Relaxed surfaces of BaNbF7 (Pa-3)

Miller indices refer to the conventional cell with roughly a = 9.9 Å. A slab's termination, or an adsorbate's site, needn't be the most stable one. Unless it was free, the lattice is the bulk crystal's, which may come from another functional.

A (110) slab (16 Ba, 112 F and 16 Nb atoms), relaxed in r2SCAN with the first 70 atoms held:
144
Lattice="9.9018 0 0 0 14.0032 0 0 0 30.9379" pbc="T T F"
F 1.158 11.852 12.295
F 3.793 4.924 12.369
F 7.374 7.456 12.536
F 8.269 10.502 12.527
F 3.609 11.388 12.504
F 9.387 2.606 12.75
F 4.436 2.532 12.824
F 1.342 4.715 12.833
F 5.941 9.865 12.753
F 0.99 9.536 13.081
F 7.374 1.183 13.264
Nb 2.743 3.501 13.34
F 2.243 1.649 13.47
Ba 0 0 13.719
Ba 4.951 0 13.719
Nb 7.694 3.122 13.719
F 6.584 4.692 13.719
Ba 0 7.002 13.719
Ba 4.951 7.002 13.719
F 3.318 9.311 13.719
Nb 2.208 10.881 13.719
F 7.659 12.354 13.967
Nb 7.158 10.502 14.097
F 2.528 12.82 14.173
F 8.912 4.467 14.356
F 8.56 9.288 14.605
F 5.466 11.471 14.613
F 3.961 4.138 14.685
F 0.515 11.397 14.687
F 6.293 2.615 14.933
F 1.633 3.501 14.91
F 2.528 6.547 14.902
F 8.744 2.152 15.142
F 6.109 9.079 15.068
F 7.659 6.753 15.367
F 2.708 10.751 15.571
F 3.793 1.349 15.796
F 1.158 8.425 15.87
F 6.584 0 16.028
F 1.342 0.886 16.005
F 7.479 10.957 16.036
F 0.515 6.033 16.325
F 5.466 6.107 16.251
F 3.609 8.216 16.333
F 8.912 13.366 16.253
F 3.961 13.037 16.582
F 7.479 4.684 16.765
Nb 2.208 7.002 16.841
F 2.708 5.15 16.971
Nb 2.743 0.379 17.219
Ba 0 3.501 17.219
Ba 4.951 3.501 17.219
Nb 7.158 6.623 17.219
F 8.269 8.193 17.219
Ba 0 10.502 17.219
Ba 4.951 10.502 17.219
F 1.633 12.812 17.219
F 7.194 1.852 17.468
Nb 7.694 0 17.598
F 2.423 2.318 17.674
F 5.941 7.968 17.857
F 9.387 0.969 18.114
F 6.293 12.789 18.105
F 4.436 0.895 18.188
F 0.99 7.639 18.185
F 8.56 6.116 18.434
F 3.318 7.002 18.411
F 2.423 10.048 18.402
F 6.109 5.652 18.643
F 8.744 12.58 18.569
F 2.779 13.682 7.965
F 7.654 13.539 8.359
F 1.13 1.465 8.833
F 3.738 8.336 8.823
F 8.292 7.207 8.874
F 1.222 8.1 8.938
F 5.434 12.967 9.3
F 0.552 13.044 9.355
F 3.482 1.554 9.483
F 3.781 5.921 9.547
F 7.65 5.02 9.641
Nb 2.22 0.028 9.709
F 1.405 5.81 9.801
F 7.46 11.552 9.851
F 2.679 12.072 9.862
F 8.111 1.261 9.998
Nb 2.583 7.373 10.053
Nb 7.092 13.566 10.13
Ba 9.879 3.268 10.261
F 6.598 8.336 10.254
Ba 4.834 10.486 10.302
Ba 0.029 10.6 10.31
Ba 4.954 3.534 10.353
Nb 7.701 6.795 10.599
F 2.346 9.356 10.665
F 5.891 0.956 10.775
F 9.179 8.045 11.023
F 6.041 5.953 11.145
F 1.023 0.735 11.168
F 4.122 7.779 11.261
F 3.339 13.913 11.283
F 2.428 3.107 11.399
F 8.545 13.214 11.358
F 8.911 5.618 11.627
F 6.111 12.651 11.68
F 1.831 7.167 11.815
F 7.211 3.277 11.851
F 2.26 0.224 19.087
F 6.782 10.337 19.123
F 1.16 4.853 19.258
F 3.96 11.886 19.311
F 7.379 0.394 19.539
F 3.594 4.29 19.58
F 8.29 3.591 19.655
F 9.073 9.725 19.677
F 5.974 2.766 19.77
F 1.09 11.551 19.793
F 4.228 9.459 19.915
F 0.94 2.545 20.163
F 7.297 8.148 20.273
Nb 2.75 10.709 20.339
Ba 4.979 6.905 20.628
Ba 9.784 7.018 20.636
Ba 0.004 13.97 20.585
Ba 4.928 0.233 20.677
F 1.647 9.168 20.684
Nb 2.142 3.938 20.808
F 3.16 2.239 20.94
Nb 7.533 10.132 20.885
F 7.63 5.432 21.076
F 2.509 5.952 21.087
F 6.356 11.694 21.137
Nb 7.171 3.473 21.229
F 2.699 12.484 21.297
F 8.732 11.583 21.39
F 8.432 1.947 21.455
F 0.483 4.537 21.638
F 5.503 4.46 21.582
F 6.173 9.404 22
F 6.081 2.036 22.105
F 8.689 9.169 22.114
F 3.341 10.297 22.064
F 2.703 3.965 22.579
F 7.73 3.822 22.973

A (111) slab (16 Ba, 112 F and 16 Nb atoms), relaxed in r2SCAN with the first 81 atoms held:
144
Lattice="14.0032 0 0 7.0016 12.1272 0 0 0 30.3389" pbc="T T F"
F 9.319 0.305 12.064
F 2.606 3.904 12.064
F 9.079 7.918 12.064
Nb 17.125 5.845 12.25
Nb 10.502 6.501 12.25
Nb 14.382 11.908 12.25
F 14.641 1.77 12.473
F 8.216 10.69 12.473
F 19.153 11.794 12.473
F 15.186 5.844 12.806
F 11.471 8.181 12.806
F 15.352 10.23 12.806
Nb 0 0 12.869
F 5.81 0.688 12.891
F 10.502 4.688 12.891
F 4.692 6.751 12.891
F 7.97 2.958 13.401
F 5.579 3.746 13.401
F 7.456 5.423 13.401
F 13.117 3.818 13.617
F 18.142 9.451 13.617
F 10.751 10.986 13.617
Ba 3.501 2.021 13.834
Ba 10.502 2.021 13.834
Ba 7.002 8.085 13.834
Ba 14.003 8.085 13.834
F 7.888 0.225 14.051
F 3.252 5.184 14.051
F 9.865 6.719 14.051
F 1.423 0.297 14.267
F 13.035 1.084 14.267
F 6.547 10.746 14.267
F 15.195 3.355 14.777
Nb 7.002 4.042 14.799
F 9.311 9.418 14.777
F 17.504 11.482 14.777
F 12.654 5.94 14.862
F 16.535 7.989 14.862
F 12.82 10.326 14.862
F 6.364 2.272 15.194
F 8.854 4.376 15.194
F 5.787 5.48 15.194
Nb 13.624 4.261 15.418
Nb 17.504 9.669 15.418
Nb 10.881 10.325 15.418
F 4.395 0.139 15.604
F 11.685 3.737 15.604
F 14.969 5.623 15.6
F 4.924 8.251 15.604
F 11.388 8.479 15.6
F 15.652 10.152 15.6
F 9.153 1.767 16.199
F 3.955 3.317 16.199
F 7.896 7.043 16.199
F 13.755 2.783 16.641
F 18.719 10.52 16.641
F 9.536 10.951 16.641
Ba 0 0 16.692
Ba 7.002 0 16.692
F 11.468 1.177 16.743
F 2.286 1.607 16.743
F 7.002 4.042 16.722
Ba 3.501 6.064 16.692
Ba 10.502 6.064 16.692
F 14.003 8.085 16.662
F 7.25 9.344 16.743
F 13.109 5.084 17.186
F 17.05 8.811 17.186
F 11.852 10.36 17.186
F 5.353 1.975 17.784
F 9.616 3.648 17.784
F 16.081 3.876 17.781
F 6.036 6.504 17.784
F 9.319 8.39 17.781
F 16.609 11.989 17.781
Nb 10.124 1.802 17.967
Nb 3.501 2.459 17.967
Nb 7.38 7.866 17.967
F 15.218 6.648 18.19
F 12.151 7.752 18.19
F 14.641 9.855 18.19
F 3.958 1.062 7.824
F 11.105 2.896 7.824
F 5.942 8.169 7.824
Ba 0 0 8.5
F 9.342 1.675 8.94
F 3.781 3.199 8.94
F 7.882 7.253 8.94
F 13.023 2.263 9.216
F 19.535 10.147 9.216
F 9.452 11.845 9.216
F 11.381 0.457 9.594
Nb 3.592 1.45 9.622
F 1.707 2.042 9.594
Nb 10.952 2.385 9.622
Nb 6.462 8.292 9.622
F 7.917 9.628 9.594
F 11.574 4.218 9.905
F 18.567 7.914 9.905
F 11.869 12.122 9.905
F 16.143 5.8 10.547
F 10.955 7.374 10.547
F 14.912 11.08 10.547
F 4.811 2.304 10.874
F 9.602 3.014 10.874
F 6.592 6.809 10.874
F 0 0 10.954
Ba 14.059 4.013 11.026
Ba 10.449 10.073 11.026
Ba 17.502 10.169 11.026
F 7.31 1.319 11.119
Ba 7.002 4.042 11.092
F 4.489 5.137 11.119
F 9.206 5.671 11.119
F 2.962 0.76 11.437
F 11.864 2.185 11.437
F 6.179 9.182 11.437
F 12.398 6.031 12.069
F 16.585 7.722 12.069
F 13.027 10.502 12.069
F 8.26 1.714 18.518
F 4.356 4.117 18.518
F 8.389 6.296 18.518
F 3.57 0.587 18.629
F 11.71 2.798 18.629
Nb 14.003 8.085 18.634
F 5.725 8.742 18.629
F 14.704 1.253 19.044
F 7.737 10.894 19.044
F 19.569 12.107 19.044
Ba 14.012 3.869 19.34
Ba 10.348 10.185 19.34
Ba 17.65 10.2 19.34
F 10.329 1.086 19.733
F 2.778 2.639 19.733
F 7.898 8.402 19.733
F 13.542 6.616 19.898
F 15.506 8.42 19.898
F 12.962 9.219 19.898
Nb 0 0 20.481
F 13.238 1.734 20.87
F 19.886 10.598 20.87
F 8.886 11.923 20.87
F 0 0 22.355

A (100) slab (16 Ba, 112 F and 16 Nb atoms), relaxed in r2SCAN with the first 100 atoms held:
144
Lattice="9.9018 0 0 0 9.9018 0 0 0 37.8712" pbc="T T F"
F 3.609 2.708 12.499
F 1.342 7.659 12.499
F 2.528 0.515 12.667
F 2.423 5.466 12.667
F 7.659 0.99 12.851
F 7.194 5.941 12.851
F 8.269 3.318 13.142
F 6.584 8.269 13.142
Nb 2.208 2.208 13.717
Nb 2.743 7.158 13.717
F 5.941 3.609 13.752
F 8.912 8.56 13.752
F 5.466 1.158 13.932
F 9.387 6.109 13.932
F 0.515 1.158 14.037
F 4.436 6.109 14.037
F 0.99 3.609 14.217
F 3.961 8.56 14.217
Nb 7.158 2.208 14.253
Nb 7.694 7.158 14.253
F 3.318 3.318 14.827
F 1.633 8.269 14.827
F 2.708 0.99 15.119
F 2.243 5.941 15.119
F 7.479 0.515 15.302
F 7.374 5.466 15.302
F 8.56 2.708 15.47
F 6.293 7.659 15.47
F 6.109 2.528 15.945
F 8.744 7.479 15.945
Ba 0 0 16.46
Ba 4.951 0 16.46
Ba 0 4.951 16.46
Ba 4.951 4.951 16.46
F 1.158 2.423 16.975
F 3.793 7.374 16.975
F 3.609 2.243 17.45
F 1.342 7.194 17.45
F 2.528 4.436 17.618
F 2.423 9.387 17.618
F 7.659 3.961 17.802
F 7.194 8.912 17.802
F 8.269 1.633 18.093
F 6.584 6.584 18.093
F 5.941 1.342 18.703
Nb 2.208 2.743 18.668
F 8.912 6.293 18.703
Nb 2.743 7.694 18.668
F 5.466 3.793 18.883
F 9.387 8.744 18.883
F 0.515 3.793 18.988
F 4.436 8.744 18.988
F 0.99 1.342 19.168
Nb 7.158 2.743 19.203
F 3.961 6.293 19.168
Nb 7.694 7.694 19.203
F 3.318 1.633 19.778
F 1.633 6.584 19.778
F 2.708 3.961 20.069
F 2.243 8.912 20.069
F 7.479 4.436 20.253
F 7.374 9.387 20.253
F 8.56 2.243 20.421
F 6.293 7.194 20.421
F 6.109 2.423 20.896
F 8.744 7.374 20.896
Ba 0 0 21.411
Ba 4.951 0 21.411
Ba 0 4.951 21.411
Ba 4.951 4.951 21.411
F 1.158 2.528 21.926
F 3.793 7.479 21.926
F 3.609 2.708 22.401
F 1.342 7.659 22.401
F 2.528 0.515 22.569
F 2.423 5.466 22.569
F 7.659 0.99 22.753
F 7.194 5.941 22.753
F 8.269 3.318 23.044
F 6.584 8.269 23.044
Nb 2.208 2.208 23.619
Nb 2.743 7.158 23.619
F 5.941 3.609 23.654
F 8.912 8.56 23.654
F 5.466 1.158 23.834
F 9.387 6.109 23.834
F 0.515 1.158 23.939
F 4.436 6.109 23.939
F 0.99 3.609 24.119
F 3.961 8.56 24.119
Nb 7.158 2.208 24.154
Nb 7.694 7.158 24.154
F 3.318 3.318 24.729
F 1.633 8.269 24.729
F 2.708 0.99 25.02
F 2.243 5.941 25.02
F 7.479 0.515 25.204
F 7.374 5.466 25.204
F 8.56 2.708 25.372
F 6.293 7.659 25.372
F 7.333 3.8 7.983
F 7.52 8.751 7.983
F 7.867 1.455 8.334
F 6.986 6.406 8.334
F 5.627 1.236 9.233
F 9.225 6.187 9.233
F 5.216 3.668 9.305
F 9.637 8.619 9.305
Nb 6.94 2.676 9.39
Nb 7.913 7.627 9.39
F 8.635 2.39 10.431
F 7.349 4.457 10.433
F 6.217 7.341 10.431
F 7.503 9.408 10.433
F 6.184 2.416 11.291
F 8.669 7.367 11.291
Ba 9.809 0.046 11.535
Ba 9.676 4.876 11.546
Ba 5.044 4.997 11.535
Ba 5.177 9.827 11.546
F 1.179 2.55 12.007
F 3.772 7.501 12.007
F 6.13 2.55 25.864
F 8.723 7.501 25.864
Ba 4.858 0.046 26.336
Ba 4.725 4.876 26.325
Ba 0.093 4.997 26.336
Ba 0.226 9.827 26.325
F 1.233 2.416 26.58
F 3.718 7.367 26.58
F 3.685 2.39 27.44
F 2.398 4.457 27.439
F 1.266 7.341 27.44
F 2.552 9.408 27.439
Nb 1.989 2.676 28.481
Nb 2.962 7.627 28.481
F 0.676 1.236 28.638
F 0.265 3.668 28.566
F 4.274 6.187 28.638
F 4.686 8.619 28.566
F 2.916 1.455 29.537
F 2.035 6.406 29.537
F 2.382 3.8 29.888
F 2.569 8.751 29.888
